Relaxed surfaces of CsPt5Ga8 (P4/mbm)

Miller indices refer to the conventional cell with roughly a = 6.0 Å, c = 15.9 Å. A slab's termination, or an adsorbate's site, needn't be the most stable one. Unless it was free, the lattice is the bulk crystal's, which may come from another functional.

A (001) slab (2 Cs, 16 Ga and 10 Pt atoms), relaxed in RPBE:
28
Lattice="6.0201 0 0 0 6.0201 0 0 0 33.6157" pbc="T T F"
Cs 3.01 0 8.607
Pt 0 0 10.912
Pt 3.01 3.01 10.912
Ga 5.057 2.047 12.049
Ga 0.963 3.973 12.049
Ga 2.008 1.002 12.16
Ga 4.012 5.018 12.16
Pt 0 0 13.841
Pt 3.01 3.01 13.841
Ga 1.509 1.502 15.27
Ga 4.52 1.51 15.262
Ga 1.5 4.51 15.262
Ga 4.512 4.519 15.27
Pt 3.01 0 16.806
Pt 0 3.01 16.809
Ga 4.519 1.509 18.345
Ga 1.502 4.512 18.345
Ga 1.51 1.5 18.354
Ga 4.51 4.52 18.354
Pt 0 0 19.774
Pt 3.01 3.01 19.774
Ga 5.018 2.008 21.456
Ga 1.002 4.012 21.456
Ga 2.047 0.963 21.567
Ga 3.973 5.057 21.567
Pt 0 0 22.704
Pt 3.01 3.01 22.704
Cs 0 3.01 25.009

A (001) slab with H added as an adsorbate (2 Cs, 16 Ga, 1 H and 10 Pt atoms), relaxed in RPBE with the first 25 atoms held:
29
Lattice="6.0201 0 0 0 6.0201 0 0 0 33.6157" pbc="T T F"
Cs 3.01 0 7.357
Pt 0 0 9.662
Pt 3.01 3.01 9.662
Ga 5.057 2.047 10.799
Ga 0.963 3.973 10.799
Ga 2.008 1.002 10.91
Ga 4.012 5.018 10.91
Pt 0 0 12.591
Pt 3.01 3.01 12.591
Ga 1.509 1.502 14.02
Ga 4.52 1.51 14.012
Ga 1.5 4.51 14.012
Ga 4.512 4.519 14.02
Pt 3.01 0 15.556
Pt 0 3.01 15.559
Ga 1.51 1.5 17.104
Ga 4.519 1.509 17.095
Ga 1.502 4.512 17.095
Ga 4.51 4.52 17.104
Pt 0 0 18.524
Pt 3.01 3.01 18.524
Ga 5.018 2.008 20.206
Ga 1.002 4.012 20.206
Ga 2.047 0.963 20.317
Ga 3.973 5.057 20.317
Pt 0 0 21.447
Pt 3.01 3.01 21.448
H 3.01 3.01 23.079
Cs 0 3.01 23.769
